Relaxed structures from a DFT study of the reaction CH3CH2OH* → CH3CHOH* + H* on Mo(110) precovered with 10.7 F per nm²

They can include metastable forms and reference structures, such as a clean host or a free molecule. Learned potentials proposed many of the starting structures, and made any amorphous part.

A slab (F12Mo64), relaxed in rev-vdW-DF2 with the first 32 atoms held:
76
Lattice="10.9074 0 0 -3.6358 10.2836 0 0 0 25" pbc="T T F"
Mo 0 0 6
Mo 2.727 0 6
Mo 5.454 0 6
Mo 8.181 0 6
Mo -0.909 2.571 6
Mo 1.818 2.571 6
Mo 4.545 2.571 6
Mo 7.272 2.571 6
Mo -1.818 5.142 6
Mo 0.909 5.142 6
Mo 3.636 5.142 6
Mo 6.363 5.142 6
Mo -2.727 7.713 6
Mo 0 7.713 6
Mo 2.727 7.713 6
Mo 5.454 7.713 6
Mo 0.909 1.285 8.226
Mo 3.636 1.285 8.226
Mo 6.363 1.285 8.226
Mo 9.089 1.285 8.226
Mo 0 3.856 8.226
Mo 2.727 3.856 8.226
Mo 5.454 3.856 8.226
Mo 8.181 3.856 8.226
Mo -0.909 6.427 8.226
Mo 1.818 6.427 8.226
Mo 4.545 6.427 8.226
Mo 7.272 6.427 8.226
Mo -1.818 8.998 8.226
Mo 0.909 8.998 8.226
Mo 3.636 8.998 8.226
Mo 6.363 8.998 8.226
Mo -1.801 5.123 10.438
Mo 3.663 5.117 10.42
Mo -2.724 7.704 10.434
Mo 1.828 10.268 10.417
Mo 7.271 10.264 10.432
Mo -0.896 2.572 10.465
Mo 1.817 2.565 10.488
Mo 4.568 2.557 10.49
Mo 7.282 2.564 10.489
Mo 0.897 5.148 10.477
Mo 6.346 5.137 10.452
Mo 0.007 7.708 10.515
Mo 2.726 7.693 10.458
Mo 5.446 7.724 10.482
Mo -0.889 10.271 10.479
Mo 4.546 10.278 10.523
Mo 7.404 6.404 12.524
Mo 3.865 1.11 12.649
Mo 0.955 1.308 12.607
Mo 9.253 1.281 12.616
Mo 8.15 3.816 12.587
Mo 2.668 3.884 12.62
Mo 2.052 6.339 12.628
Mo -1.906 9.039 12.636
Mo 3.64 9.053 12.608
Mo 6.307 1.217 12.728
Mo 0.053 3.924 12.704
Mo 5.564 3.962 12.694
Mo -1.018 6.388 12.713
Mo 4.508 6.394 12.684
Mo 0.986 8.941 12.667
Mo 6.549 9.012 12.721
F 3.944 2.93 14.009
F 4.909 8.052 14.019
F 2.216 0.438 14.078
F 1.253 2.916 14.123
F 6.678 2.857 14.13
F 9.37 2.97 14.091
F -0.663 8.103 14.052
F 1.776 7.687 14.227
F 7.03 0.063 14.287
F 9.826 0.085 14.296
F -0.195 5.343 14.288
F 5.31 5.361 14.297
